Relaxed point defects in K2AsSb (P21/c)

Each is one defect in a periodic cell, named by the atoms that it adds and removes. Nearby atoms may have rearranged, and its site needn't be the most stable one. Unless it was free, the lattice is the bulk crystal's, which may come from another functional.

One interstitial K atom (As12K25Sb12, charge +1), relaxed in r2SCAN+rVV10:
49
Lattice="-6.8258 6.7112 -0.0484 -1.5754 0 -11.7822 -6.8258 -13.4224 -0.0484" pbc="T T T"
K -10.421 -4.687 -11.805
K -6.842 -8.91 -11.296
K -6.834 4.573 -11.347
K -6.507 -1.924 -11.207
Sb -6.814 -5.512 -10.348
Sb -13.634 -5.503 -10.217
Sb -6.843 1.291 -10.177
K -10.6 -0.56 -9.75
K -10.657 -7.371 -9.701
K -3.671 -0.342 -9.687
As -4.884 -4.01 -9.325
As -4.931 2.815 -9.163
As -11.815 -3.873 -9.104
As -7.675 -7.228 -8.435
As -7.583 -0.57 -8.367
As -7.599 6.119 -8.344
K -8.722 -3.89 -7.956
K -8.824 2.864 -7.852
K -8.774 -10.626 -7.827
Sb -5.634 -2.165 -7.536
Sb -5.849 -8.775 -7.301
Sb -5.746 4.555 -7.285
K -5.745 1.227 -6.257
K -12.554 -5.504 -6.248
K -5.827 -5.436 -6.245
K -9.508 -1.099 -5.558
K -9.385 -7.871 -5.525
K -2.496 -1.075 -5.447
Sb -9.155 -4.507 -4.381
Sb -9.444 -11.165 -4.325
K -6.351 -2.184 -4.27
Sb -9.563 2.272 -4.32
K -6.328 -9.546 -3.789
K -6.436 3.977 -3.803
As -7.422 -6.293 -3.411
As -7.611 0.752 -3.368
As -7.55 -12.713 -3.305
As -10.273 -9.396 -2.49
As -9.974 -2.838 -2.476
As -3.465 -2.558 -2.492
K -4.374 -6.584 -2.119
K -11.35 -6.142 -2.133
K -4.618 0.707 -1.929
K -6.195 -3.979 -1.622
Sb -8.329 -7.879 -1.478
Sb -8.158 -1.12 -1.472
Sb -1.556 -1.065 -1.426
K -8.431 2.268 -0.423
K -8.432 -11.16 -0.347

One interstitial Sb atom (As12K24Sb13, charge +1), loosely relaxed in r2SCAN+rVV10:
49
Lattice="-6.8258 6.7112 -0.0484 -1.5754 0 -11.7822 -6.8258 -13.4224 -0.0484" pbc="T T T"
K -6.538 -9.062 -11.497
K -7.041 4.293 -11.515
K -6.724 -2.164 -11.408
K -10.757 -7.955 -10.702
Sb -13.771 -5.855 -10.44
Sb -6.811 -5.505 -10.388
Sb -6.81 1.181 -10.196
K -10.545 -0.478 -9.774
K -3.814 -0.595 -9.738
As -11.754 -4.581 -9.301
As -4.927 -4.001 -9.251
As -4.866 2.704 -9.277
Sb -7.8 -7.589 -8.682
As -7.571 -0.601 -8.371
As -7.69 6.019 -8.385
As -10.632 -6.455 -8.051
K -8.759 -3.81 -7.984
K -8.733 -10.857 -7.894
K -8.819 2.803 -7.892
Sb -12.348 -8.621 -7.63
Sb -12.438 -2.488 -7.604
Sb -5.695 -2.209 -7.399
K -5.733 -5.684 -6.473
K -5.728 1.247 -6.265
K -12.807 -5.516 -5.999
K -9.331 -1.075 -5.501
K -9.314 -7.846 -5.429
K -2.675 -1.096 -5.394
Sb -9.464 -4.391 -4.476
Sb -9.334 2.268 -4.417
Sb -9.401 -11.199 -4.308
K -6.185 -9.512 -4.031
K -6.389 -2.711 -3.939
K -6.299 4.036 -3.846
As -7.425 -5.889 -3.69
As -7.562 -12.828 -3.261
As -7.46 0.731 -3.345
As -10.073 -9.298 -2.52
As -10.13 -2.677 -2.531
As -3.449 -2.729 -2.527
K -4.535 -6.162 -2.123
K -11.259 -6.114 -2.11
K -4.542 0.592 -1.969
Sb -8.028 -7.709 -1.876
Sb -8.251 -1.095 -1.521
Sb -1.593 -1.196 -1.429
K -8.297 -11.193 -0.462
K -8.175 -4.509 -0.519
K -8.528 2.182 -0.418

One interstitial Sb atom (As12K24Sb13, charge +3), loosely relaxed in r2SCAN+rVV10:
49
Lattice="-6.8258 6.7112 -0.0484 -1.5754 0 -11.7822 -6.8258 -13.4224 -0.0484" pbc="T T T"
Sb -5.561 -1.9 -11.76
K -6.719 -8.899 -11.424
K -6.526 4.431 -11.392
K -8.623 -2.543 -10.708
Sb -6.963 -5.532 -10.451
Sb -13.506 -5.562 -10.309
Sb -6.713 0.762 -10.231
K -10.452 -7.204 -9.817
As -5.076 -3.658 -9.675
K -10.755 -0.198 -9.715
K -3.361 -0.433 -9.574
As -4.822 2.471 -9.367
As -11.631 -3.928 -9.321
As -7.456 -7.168 -8.423
As -7.306 5.97 -8.428
As -7.67 -0.71 -8.233
K -8.64 2.759 -8.058
K -8.698 -10.54 -8.018
K -8.739 -4.114 -7.701
Sb -5.653 -8.862 -7.473
Sb -5.658 -2.224 -7.491
Sb -5.47 4.313 -7.544
K -12.56 -5.522 -6.352
K -5.707 1.078 -6.277
K -5.714 -5.569 -6.073
K -9.366 -7.835 -5.595
K -2.481 -1.137 -5.598
K -9.484 -1.217 -5.504
Sb -9.46 -11.233 -4.515
Sb -9.327 2.136 -4.542
Sb -9.523 -4.502 -4.357
K -6.331 3.938 -4.05
K -6.449 -9.443 -3.969
K -6.443 -2.773 -3.788
As -7.527 0.561 -3.471
As -7.629 -6.078 -3.393
As -7.652 -12.69 -3.339
As -10.235 -9.451 -2.672
As -3.323 -2.79 -2.674
As -10.396 -2.67 -2.605
K -11.485 -6.238 -2.117
K -4.64 -6.064 -2.084
K -4.583 0.693 -2.085
Sb -8.373 -7.915 -1.599
Sb -1.469 -1.232 -1.562
Sb -8.511 -1.126 -1.635
K -8.76 -4.663 -0.614
K -8.188 2.12 -0.563
K -8.232 -11.139 -0.445

One interstitial Sb atom (As12K24Sb13, charge -1), loosely relaxed in r2SCAN+rVV10:
49
Lattice="-6.8258 6.7112 -0.0484 -1.5754 0 -11.7822 -6.8258 -13.4224 -0.0484" pbc="T T T"
K -6.772 -2.229 -11.523
K -6.742 -8.972 -11.349
K -12.727 -8.915 -11.157
Sb -13.55 -5.599 -10.286
Sb -6.862 -5.636 -10.296
Sb -6.714 0.983 -10.126
K -10.552 -0.582 -9.782
K -10.426 -7.082 -9.65
K -3.681 -0.689 -9.607
As -4.973 -4.079 -9.308
As -11.673 -3.984 -9.24
As -4.791 2.433 -9.036
As -7.553 -7.429 -8.385
As -7.609 -0.799 -8.365
As -7.443 6.045 -8.35
K -8.724 2.909 -8.193
K -8.657 -10.662 -7.931
K -8.711 -3.995 -7.892
Sb -5.715 -2.353 -7.392
Sb -5.565 4.46 -7.367
Sb -5.643 -8.932 -7.348
K -12.592 -5.572 -6.286
K -5.711 -5.609 -6.244
K -5.942 1.104 -6.193
K -9.387 -7.808 -5.555
K -9.496 -1.258 -5.563
K -2.729 -1.162 -5.64
Sb -9.655 -11.084 -4.567
Sb -9.38 2.044 -4.623
Sb -9.598 -4.566 -4.388
K -6.689 -2.725 -3.977
K -6.549 -9.536 -3.918
K -6.56 4.142 -3.855
As -7.863 -12.732 -3.587
As -7.614 -6.004 -3.384
As -7.63 0.468 -3.385
As -3.734 -3.006 -2.919
As -10.209 -9.334 -2.597
As -10.413 -2.787 -2.555
K -4.663 -6.211 -2.123
K -11.547 -6.219 -2.049
Sb -2.464 -0.899 -1.947
K -5.035 1.431 -1.763
Sb -8.299 -7.849 -1.528
Sb -8.523 -1.226 -1.514
K -8.715 2.169 -0.552
Sb -7.137 5.042 -0.535
K -8.254 -11.395 -0.427
K -8.481 -4.526 -0.423

One interstitial Sb atom (As12K24Sb13, charge -3), relaxed in r2SCAN+rVV10:
49
Lattice="-6.8258 6.7112 -0.0484 -1.5754 0 -11.7822 -6.8258 -13.4224 -0.0484" pbc="T T T"
K -6.826 -9.066 -11.623
K -6.871 4.577 -11.327
Sb -4.391 -3.43 -11.082
K -7.479 -2.414 -10.92
Sb -7.669 -6.073 -10.64
Sb -13.641 -5.471 -10.379
Sb -6.747 1.183 -10.311
K -11.001 -0.073 -9.928
K -10.731 -7.305 -9.804
K -3.848 -0.502 -9.702
As -11.714 -3.88 -9.353
As -4.908 2.796 -9.273
As -5.323 -3.895 -8.631
As -7.647 6.212 -8.473
As -7.855 -7.465 -8.374
As -7.8 -0.349 -8.389
K -8.906 2.895 -8.271
K -8.611 -4.052 -7.987
K -8.769 -10.667 -7.921
Sb -5.741 -8.829 -7.48
Sb -5.819 4.59 -7.47
Sb -5.84 -1.804 -7.149
K -12.479 -5.464 -6.436
K -5.873 1.382 -6.283
K -5.814 -5.637 -6.077
K -9.41 -1.256 -5.673
K -2.59 -1.067 -5.612
K -9.444 -7.891 -5.49
Sb -9.224 2.148 -4.629
Sb -9.562 -11.204 -4.483
Sb -9.31 -4.606 -4.432
K -6.414 4.18 -4.117
K -6.478 -9.407 -3.919
K -6.246 -2.859 -3.788
As -7.478 -12.591 -3.576
As -7.474 0.35 -3.611
As -7.487 -6.168 -3.244
As -10.27 -2.759 -2.721
As -3.063 -2.769 -2.696
As -10.413 -9.506 -2.579
K -11.438 -6.218 -2.168
K -4.44 0.247 -2.07
K -4.295 -5.721 -1.751
Sb -8.393 -1.209 -1.631
Sb -1.323 -1.037 -1.582
Sb -8.401 -7.939 -1.405
K -7.229 2.293 -1.16
K -8.493 -11.225 -0.479
K -8.669 -4.575 -0.493

One interstitial Sb atom (As12K24Sb13, charge +2, atomic moments summing to 0.5 μB), loosely relaxed in r2SCAN+rVV10:
49
Lattice="-6.8258 6.7112 -0.0484 -1.5754 0 -11.7822 -6.8258 -13.4224 -0.0484" pbc="T T T"
Sb -5.45 -1.937 -11.655
K -6.749 -8.928 -11.427
K -6.54 4.425 -11.405
K -8.541 -2.571 -10.755
Sb -7.044 -5.623 -10.372
Sb -13.498 -5.571 -10.335
Sb -6.705 0.81 -10.233
K -10.465 -7.239 -9.825
K -10.76 -0.26 -9.753
As -5.153 -3.781 -9.609
K -3.352 -0.374 -9.563
As -11.621 -3.925 -9.356
As -4.815 2.503 -9.35
As -7.313 5.963 -8.451
As -7.509 -7.292 -8.366
As -7.679 -0.686 -8.252
K -8.674 2.767 -8.054
K -8.678 -10.56 -8.007
K -8.75 -4.105 -7.701
Sb -5.696 -2.224 -7.477
Sb -5.491 4.326 -7.515
Sb -5.603 -8.894 -7.45
K -12.503 -5.547 -6.403
K -5.728 1.086 -6.276
K -5.74 -5.57 -6.108
K -2.485 -1.128 -5.61
K -9.405 -7.839 -5.547
K -9.466 -1.185 -5.496
Sb -9.485 -11.216 -4.531
Sb -9.383 2.183 -4.498
Sb -9.512 -4.488 -4.355
K -6.452 -9.456 -3.984
K -6.353 3.924 -4.048
K -6.418 -2.76 -3.766
As -7.546 -12.665 -3.538
As -7.556 0.602 -3.457
As -7.62 -6.069 -3.382
As -10.253 -9.485 -2.639
As -10.397 -2.651 -2.61
As -3.28 -2.68 -2.629
K -11.491 -6.275 -2.151
K -4.58 0.623 -2.089
K -4.645 -6.019 -2.017
Sb -8.379 -7.925 -1.599
Sb -8.527 -1.095 -1.616
Sb -1.383 -1.077 -1.633
K -8.792 -4.67 -0.617
K -8.148 2.21 -0.57
K -8.234 -11.184 -0.509

One interstitial Sb atom (As12K24Sb13, charge -2, atomic moments summing to 0.5 μB), relaxed in r2SCAN+rVV10:
49
Lattice="-6.8258 6.7112 -0.0484 -1.5754 0 -11.7822 -6.8258 -13.4224 -0.0484" pbc="T T T"
K -6.845 -8.846 -11.467
Sb -4.708 -3.444 -11.528
K -6.789 4.627 -11.341
K -7.664 -2.198 -10.982
Sb -13.657 -5.422 -10.417
Sb -6.732 1.238 -10.307
Sb -7.11 -5.678 -10.186
K -10.734 -0.225 -9.956
K -10.641 -7.212 -9.794
K -3.929 -0.66 -9.779
As -11.734 -3.857 -9.406
As -4.896 2.828 -9.261
As -5.312 -4.105 -8.9
As -7.683 6.22 -8.523
As -7.745 -0.363 -8.376
As -7.821 -7.474 -8.268
K -8.933 2.892 -8.201
K -8.774 -10.666 -7.912
K -8.862 -3.988 -7.82
Sb -5.831 4.615 -7.485
Sb -5.727 -8.873 -7.438
Sb -5.97 -2.063 -7.247
K -12.527 -5.479 -6.445
K -5.821 1.296 -6.317
K -5.836 -5.648 -6.117
K -9.438 -1.234 -5.623
K -2.611 -1.096 -5.605
K -9.522 -7.875 -5.449
Sb -9.208 2.116 -4.635
Sb -9.53 -11.189 -4.452
Sb -9.373 -4.576 -4.381
K -6.383 4.129 -4.097
K -6.467 -9.413 -3.919
K -6.264 -2.874 -3.791
As -7.475 -12.616 -3.587
As -7.429 0.321 -3.623
As -7.537 -6.175 -3.265
As -3.044 -2.755 -2.703
As -10.315 -2.763 -2.638
As -10.378 -9.504 -2.518
K -11.459 -6.15 -2.132
K -4.418 0.242 -2.05
K -4.357 -5.856 -1.908
Sb -8.416 -1.221 -1.649
Sb -1.285 -1.027 -1.576
Sb -8.461 -7.962 -1.458
K -7.219 2.259 -1.163
K -8.525 -4.575 -0.474
K -8.447 -11.253 -0.424

One interstitial As atom (As13K24Sb12, charge +1), loosely relaxed in r2SCAN+rVV10:
49
Lattice="-6.8258 6.7112 -0.0484 -1.5754 0 -11.7822 -6.8258 -13.4224 -0.0484" pbc="T T T"
K -6.835 -8.941 -11.547
K -6.777 -2.174 -11.448
K -7.004 4.452 -11.439
Sb -6.702 -5.509 -10.454
Sb -13.83 -5.547 -10.314
Sb -6.906 1.119 -10.294
K -10.981 -7.452 -9.998
K -10.57 -0.626 -9.861
K -3.849 -0.561 -9.764
As -11.701 -4.139 -9.626
As -4.903 -4.017 -9.255
As -5.047 2.698 -9.284
As -8.066 -7.099 -8.867
As -7.631 -0.663 -8.432
As -7.712 6.056 -8.421
K -8.694 -3.967 -8.044
K -8.819 2.711 -7.901
K -8.956 -10.749 -7.848
Sb -11.766 -2.761 -7.4
Sb -5.732 -2.21 -7.441
Sb -5.843 4.449 -7.437
As -7.123 -8.203 -7.044
K -12.708 -5.757 -6.228
K -5.746 -5.481 -6.221
K -5.804 1.133 -6.244
K -9.269 -1.128 -5.513
K -2.636 -1.146 -5.454
K -9.792 -7.81 -5.381
Sb -9.445 -4.49 -4.459
Sb -9.507 -11.202 -4.355
Sb -9.464 2.227 -4.417
K -6.462 -9.437 -3.987
K -6.442 -2.76 -3.889
K -6.469 3.937 -3.841
As -7.609 -6.086 -3.447
As -7.588 0.683 -3.365
As -7.626 -12.772 -3.334
As -10.274 -2.71 -2.623
As -10.326 -9.419 -2.509
As -3.487 -2.729 -2.526
K -4.616 -6.191 -2.151
K -11.416 -6.06 -2.05
K -4.626 0.577 -2.017
Sb -8.396 -7.854 -1.582
Sb -8.406 -1.145 -1.575
Sb -1.623 -1.16 -1.481
K -8.286 -4.512 -0.557
K -8.495 2.181 -0.451
K -8.494 -11.197 -0.426

One interstitial As atom (As13K24Sb12, charge +3), loosely relaxed in r2SCAN+rVV10:
49
Lattice="-6.8258 6.7112 -0.0484 -1.5754 0 -11.7822 -6.8258 -13.4224 -0.0484" pbc="T T T"
K -12.763 -8.782 -11.789
K -6.707 -8.837 -11.525
K -6.926 -2.161 -11.361
As -8.852 4.434 -10.84
Sb -13.576 -5.442 -10.714
Sb -6.912 -5.563 -10.304
Sb -7.015 1.313 -10.251
K -10.58 -7.22 -9.763
K -10.735 -0.669 -9.799
K -4.252 -0.372 -9.581
As -11.838 -4.142 -9.3
As -5.072 2.806 -9.249
As -7.848 5.979 -9.202
As -5.183 -3.953 -9.15
As -7.628 -7.436 -8.515
As -7.765 -0.54 -8.434
K -8.776 -10.752 -8.143
K -8.872 -3.921 -7.99
K -9.083 2.66 -7.823
Sb -6.134 4.564 -7.63
Sb -5.817 -9.026 -7.46
Sb -5.944 -2.15 -7.35
K -12.592 -5.626 -6.289
K -5.844 -5.623 -6.317
K -5.914 1.258 -6.224
K -9.356 -7.891 -5.67
K -2.616 -1.235 -5.546
K -9.427 -1.114 -5.54
Sb -9.375 -4.45 -4.525
Sb -9.271 -11.457 -4.45
Sb -9.431 2.294 -4.264
K -6.335 -9.537 -3.981
K -6.313 -2.8 -3.827
K -6.424 3.984 -3.694
As -7.531 -6.055 -3.512
As -7.418 -12.901 -3.306
As -7.617 0.632 -3.321
As -10.064 -9.516 -2.853
As -10.235 -2.776 -2.631
K -11.223 -6.124 -2.282
As -3.365 -2.744 -2.279
K -4.632 -6.213 -2.082
K -4.644 0.702 -1.983
Sb -8.247 -7.866 -1.724
Sb -8.386 -1.221 -1.561
Sb -1.676 -1.01 -1.199
K -8.263 -11.102 -0.474
K -8.397 -4.555 -0.467
K -8.673 1.965 -0.289

One interstitial As atom (As13K24Sb12, charge -1), loosely relaxed in r2SCAN+rVV10:
49
Lattice="-6.8258 6.7112 -0.0484 -1.5754 0 -11.7822 -6.8258 -13.4224 -0.0484" pbc="T T T"
K -6.757 -8.908 -11.406
K -7.019 -2.076 -11.408
K -6.698 4.422 -11.299
As -8.142 1.591 -11.171
Sb -13.562 -5.538 -10.361
Sb -6.937 -5.582 -10.305
K -3.467 -1.307 -9.958
K -10.483 -0.469 -9.859
Sb -6.093 0.872 -9.924
K -10.614 -7.277 -9.746
As -5.025 -4.085 -9.263
As -11.683 -3.957 -9.33
As -4.742 2.929 -8.93
As -7.657 -7.422 -8.457
As -7.627 6.193 -8.438
As -7.421 -0.727 -8.243
K -8.7 2.573 -8.025
K -8.598 -10.722 -7.872
K -8.726 -3.919 -7.91
Sb -5.671 -8.871 -7.468
Sb -5.617 -2.369 -7.268
Sb -5.845 4.627 -7.252
K -5.857 -5.626 -6.283
K -12.592 -5.491 -6.332
K -5.716 1.132 -6.159
K -9.528 -7.846 -5.574
K -9.511 -1.136 -5.579
K -2.524 -1.119 -5.586
Sb -9.611 -4.508 -4.461
Sb -9.681 2.252 -4.477
Sb -9.565 -11.125 -4.413
K -6.531 -9.449 -3.936
K -6.611 -2.762 -3.917
K -6.542 3.853 -3.734
As -7.651 -12.666 -3.452
As -7.795 0.672 -3.485
As -7.695 -6.028 -3.443
As -3.661 -2.474 -2.723
As -10.401 -2.722 -2.628
As -10.306 -9.381 -2.513
K -4.793 -6.262 -2.133
K -11.526 -6.167 -2.088
K -4.821 0.739 -2.01
Sb -8.532 -1.116 -1.603
Sb -1.733 -1.021 -1.637
Sb -8.403 -7.817 -1.544
K -9.125 2.244 -0.722
K -8.518 -4.473 -0.479
K -8.46 -11.213 -0.312

One interstitial As atom (As13K24Sb12, charge -3), loosely relaxed in r2SCAN+rVV10:
49
Lattice="-6.8258 6.7112 -0.0484 -1.5754 0 -11.7822 -6.8258 -13.4224 -0.0484" pbc="T T T"
K -6.917 -9.108 -11.627
K -6.627 -2.479 -11.344
K -6.96 4.548 -11.209
Sb -7.479 -5.978 -10.797
As -3.34 -3.236 -10.458
Sb -6.583 1.143 -10.35
Sb -13.61 -5.48 -10.3
K -10.886 -0.001 -9.994
K -10.629 -7.277 -9.862
As -11.706 -3.818 -9.366
K -3.708 -0.302 -9.355
As -4.875 2.857 -9.219
As -5.069 -3.703 -8.805
As -7.712 -7.282 -8.472
As -7.686 -0.446 -8.53
K -8.504 -3.869 -8.277
As -7.536 6.28 -8.307
K -8.693 -10.49 -7.976
K -8.59 2.781 -7.965
Sb -5.676 -8.722 -7.515
Sb -12.519 -8.754 -7.408
Sb -5.79 -1.803 -7.137
K -12.521 -5.333 -6.323
K -5.782 -5.507 -6.221
K -5.812 1.429 -6.2
K -9.381 -1.295 -5.772
K -9.447 -7.824 -5.622
K -2.616 -1.101 -5.51
Sb -9.51 -11.081 -4.614
Sb -9.369 -4.598 -4.508
Sb -9.195 2.052 -4.529
K -6.519 -9.405 -3.965
K -6.343 -2.96 -3.84
K -6.668 4.411 -3.83
As -7.434 0.216 -3.636
As -7.649 -12.553 -3.494
As -7.575 -6.177 -3.349
As -10.305 -2.786 -2.752
As -10.495 -9.458 -2.662
As -3.338 -2.972 -2.612
K -4.273 0.366 -2.277
K -11.538 -6.142 -2.176
K -4.454 -6.127 -2.094
Sb -8.377 -1.318 -1.65
Sb -8.535 -7.968 -1.539
K -7.474 1.928 -1.069
Sb -1.808 -1.626 -0.866
K -8.561 -11.357 -0.524
K -8.648 -4.582 -0.508

One interstitial As atom (As13K24Sb12, charge +2, atomic moments summing to 0.5 μB), loosely relaxed in r2SCAN+rVV10:
49
Lattice="-6.8258 6.7112 -0.0484 -1.5754 0 -11.7822 -6.8258 -13.4224 -0.0484" pbc="T T T"
K -12.713 -8.782 -11.755
K -6.699 -8.838 -11.52
K -6.929 -2.166 -11.357
As -8.809 4.487 -10.892
Sb -13.552 -5.443 -10.703
Sb -6.941 -5.59 -10.293
Sb -7.028 1.279 -10.253
K -10.583 -7.204 -9.752
K -10.732 -0.633 -9.785
K -4.257 -0.407 -9.576
As -11.807 -4.102 -9.315
As -5.177 -3.971 -9.191
As -5.065 2.774 -9.242
As -7.859 6.017 -9.171
As -7.664 -7.468 -8.508
As -7.747 -0.555 -8.413
K -8.77 -10.754 -8.149
K -8.865 -3.902 -7.988
K -9.089 2.677 -7.856
Sb -6.125 4.559 -7.64
Sb -5.812 -9.012 -7.449
Sb -5.923 -2.189 -7.337
K -12.603 -5.625 -6.318
K -5.87 -5.623 -6.333
K -5.909 1.24 -6.229
K -9.357 -7.907 -5.654
K -2.616 -1.243 -5.554
K -9.412 -1.113 -5.532
Sb -9.272 -11.458 -4.475
Sb -9.394 -4.468 -4.526
Sb -9.437 2.29 -4.274
K -6.335 -9.551 -3.981
K -6.342 -2.794 -3.834
K -6.442 3.98 -3.657
As -7.53 -6.05 -3.506
As -7.42 -12.916 -3.32
As -7.615 0.635 -3.318
As -10.053 -9.53 -2.841
As -10.238 -2.766 -2.635
K -11.22 -6.128 -2.265
As -3.389 -2.73 -2.301
K -4.629 -6.205 -2.068
K -4.653 0.714 -1.982
Sb -8.239 -7.874 -1.721
Sb -8.392 -1.219 -1.547
Sb -1.719 -0.972 -1.211
K -8.252 -11.099 -0.469
K -8.408 -4.557 -0.472
K -8.658 1.998 -0.299

One interstitial As atom (As13K24Sb12, charge -2, atomic moments summing to 0.5 μB), loosely relaxed in r2SCAN+rVV10:
49
Lattice="-6.8258 6.7112 -0.0484 -1.5754 0 -11.7822 -6.8258 -13.4224 -0.0484" pbc="T T T"
K -6.915 -8.966 -11.532
K -6.67 -2.261 -11.406
K -6.963 4.553 -11.228
As -3.425 -3.319 -10.558
Sb -7.179 -5.737 -10.513
Sb -13.646 -5.488 -10.332
Sb -6.596 1.177 -10.336
K -10.666 -0.155 -10.015
K -10.615 -7.226 -9.851
As -11.742 -3.853 -9.413
K -3.743 -0.358 -9.389
As -4.862 2.866 -9.233
As -5.209 -3.888 -9.022
As -7.657 -0.46 -8.524
As -7.694 -7.316 -8.44
As -7.557 6.26 -8.333
K -8.726 -3.84 -8.092
K -8.703 -10.521 -7.957
K -8.658 2.802 -7.997
Sb -5.661 -8.78 -7.522
Sb -12.526 -8.767 -7.431
Sb -5.85 -1.954 -7.218
K -12.571 -5.381 -6.296
K -5.812 1.36 -6.264
K -5.795 -5.544 -6.239
K -9.411 -1.269 -5.727
K -9.483 -7.809 -5.576
K -2.64 -1.105 -5.508
Sb -9.499 -11.076 -4.583
Sb -9.407 -4.578 -4.471
Sb -9.206 2.066 -4.544
K -6.495 -9.426 -3.94
K -6.346 -2.96 -3.887
K -6.63 4.391 -3.868
As -7.431 0.22 -3.68
As -7.68 -12.594 -3.458
As -7.58 -6.168 -3.362
As -10.293 -2.782 -2.68
As -10.456 -9.443 -2.623
As -3.353 -2.962 -2.627
K -4.284 0.383 -2.289
K -11.538 -6.105 -2.135
K -4.441 -6.098 -2.044
Sb -8.341 -1.293 -1.662
Sb -8.527 -7.938 -1.543
K -7.396 1.957 -1.149
Sb -1.802 -1.61 -0.932
K -8.535 -11.346 -0.492
K -8.506 -4.565 -0.491

K in place of one Sb atom (As12K25Sb11, charge +2), relaxed in r2SCAN+rVV10:
48
Lattice="-6.8258 6.7112 -0.0484 -1.5754 0 -11.7822 -6.8258 -13.4224 -0.0484" pbc="T T T"
K -6.497 -8.754 -11.368
K -6.823 4.436 -11.373
K -6.729 -2.2 -11.344
Sb -6.847 -5.572 -10.199
Sb -6.773 1.176 -10.204
K -10.529 -7.393 -9.757
K -10.487 -0.367 -9.755
K -3.712 -0.593 -9.575
As -12.291 -4.612 -9.382
As -4.937 -4.008 -9.197
As -13.91 -6.57 -8.959
As -5.021 2.859 -9.046
As -7.534 -7.482 -8.424
As -7.564 -0.644 -8.396
K -8.97 -3.863 -8.04
K -8.767 -10.65 -7.924
K -8.833 2.588 -7.81
Sb -12.427 -2.461 -7.724
Sb -6.085 4.781 -7.486
Sb -5.716 -2.233 -7.349
K -5.875 -5.599 -6.269
K -5.79 1.167 -6.193
K -12.589 -5.493 -6.101
K -9.365 -7.915 -5.651
K -9.404 -1.156 -5.522
K -2.488 -1.121 -5.477
Sb -9.268 -4.491 -4.487
Sb -9.414 -11.246 -4.388
Sb -9.488 2.243 -4.332
K -6.421 -9.389 -3.891
K -6.526 3.941 -3.853
K -6.33 -2.758 -3.848
As -7.553 -6.173 -3.34
As -7.66 0.603 -3.325
As -7.537 -12.671 -3.187
K -11.254 -6.426 -2.811
As -10.373 -9.471 -2.658
As -10.254 -2.866 -2.586
As -3.379 -2.65 -2.443
K -4.675 0.475 -2.073
K -4.572 -6.115 -1.982
Sb -8.525 -7.907 -1.51
Sb -8.422 -1.23 -1.502
Sb -1.501 -1.104 -1.359
K -9.055 -11.206 -0.372
K -8.318 -4.565 -0.412
K -8.423 2.194 -0.393
K -12.586 -5.354 -0.17

K in place of one Sb atom (As12K25Sb11, charge -2), loosely relaxed in r2SCAN+rVV10:
48
Lattice="-6.8258 6.7112 -0.0484 -1.5754 0 -11.7822 -6.8258 -13.4224 -0.0484" pbc="T T T"
K -6.766 -8.773 -11.415
K -6.768 -2.242 -11.412
K -6.873 4.276 -11.386
K -13.856 -5.579 -10.881
Sb -6.796 -5.543 -10.296
Sb -6.808 1.052 -10.297
K -10.567 -0.582 -9.795
K -10.721 -7.31 -9.691
K -3.741 -0.666 -9.688
As -11.667 -3.775 -9.364
As -4.888 -4.018 -9.234
As -4.837 2.615 -9.244
As -7.562 5.816 -8.483
As -7.668 -7.326 -8.444
As -7.615 -0.714 -8.439
K -8.76 -3.931 -7.994
K -8.69 -10.708 -7.943
K -8.706 2.693 -7.909
Sb -5.714 -8.849 -7.41
Sb -5.734 -2.242 -7.386
Sb -5.672 4.359 -7.274
K -12.602 -5.586 -6.562
K -5.846 -5.552 -6.282
K -5.74 1.066 -6.297
K -9.421 -7.85 -5.599
K -2.52 -1.154 -5.599
K -9.456 -1.131 -5.608
Sb -9.585 -11.197 -4.473
Sb -9.418 -4.435 -4.51
Sb -9.595 2.209 -4.467
K -6.509 -9.45 -3.88
K -6.412 -2.728 -3.89
K -6.557 3.884 -3.883
As -7.633 -12.661 -3.425
As -7.614 -6.017 -3.374
As -7.657 0.663 -3.441
As -10.41 -9.314 -2.68
As -10.292 -2.754 -2.581
K -11.458 -6.204 -2.517
As -3.399 -2.658 -2.541
K -4.607 -6.121 -2.054
K -4.664 0.488 -2.088
Sb -8.513 -7.771 -1.521
Sb -8.392 -1.117 -1.546
Sb -1.448 -1.038 -1.435
K -8.798 -11.138 -0.578
K -8.371 -4.404 -0.364
K -8.448 2.238 -0.433

K in place of one Sb atom (As12K25Sb11, charge -4), loosely relaxed in r2SCAN+rVV10:
48
Lattice="-6.8258 6.7112 -0.0484 -1.5754 0 -11.7822 -6.8258 -13.4224 -0.0484" pbc="T T T"
K -6.658 -2.293 -11.532
K -6.763 -8.763 -11.432
K -6.789 4.302 -11.287
K -13.832 -5.533 -10.873
Sb -6.902 1.011 -10.433
Sb -6.841 -5.559 -10.323
K -10.555 -0.538 -9.822
K -10.756 -7.311 -9.607
K -3.767 -0.545 -9.619
As -11.653 -3.756 -9.351
As -4.9 -4.037 -9.269
As -4.884 2.691 -9.146
As -7.61 -0.744 -8.53
As -7.697 -7.323 -8.442
As -7.579 5.907 -8.403
K -8.743 -3.946 -8.008
K -8.674 2.725 -8.012
K -8.674 -10.758 -7.882
Sb -5.727 -8.833 -7.407
Sb -5.739 -2.242 -7.419
Sb -5.731 4.429 -7.141
K -12.594 -5.539 -6.449
K -5.837 -5.551 -6.264
K -5.81 1.099 -6.266
K -9.415 -1.239 -5.653
K -9.46 -7.899 -5.568
K -2.546 -1.237 -5.522
Sb -9.472 -4.521 -4.575
Sb -9.571 1.946 -4.639
Sb -9.579 -11.208 -4.391
K -6.585 -2.75 -3.927
K -6.511 -9.417 -3.829
K -6.803 3.953 -3.664
As -7.526 0.595 -3.464
As -7.563 -12.621 -3.39
As -7.654 -6.065 -3.382
As -3.584 -3.005 -2.835
As -10.459 -9.31 -2.642
As -10.241 -2.764 -2.59
K -11.445 -6.163 -2.471
K -4.589 -6.146 -2.105
K -4.406 0.152 -2.143
Sb -8.551 -7.734 -1.469
Sb -8.286 -1.047 -1.465
Sb -0.869 -0.606 -1.017
K -8.421 2.429 -0.615
K -8.861 -11.012 -0.473
K -8.311 -4.36 -0.39
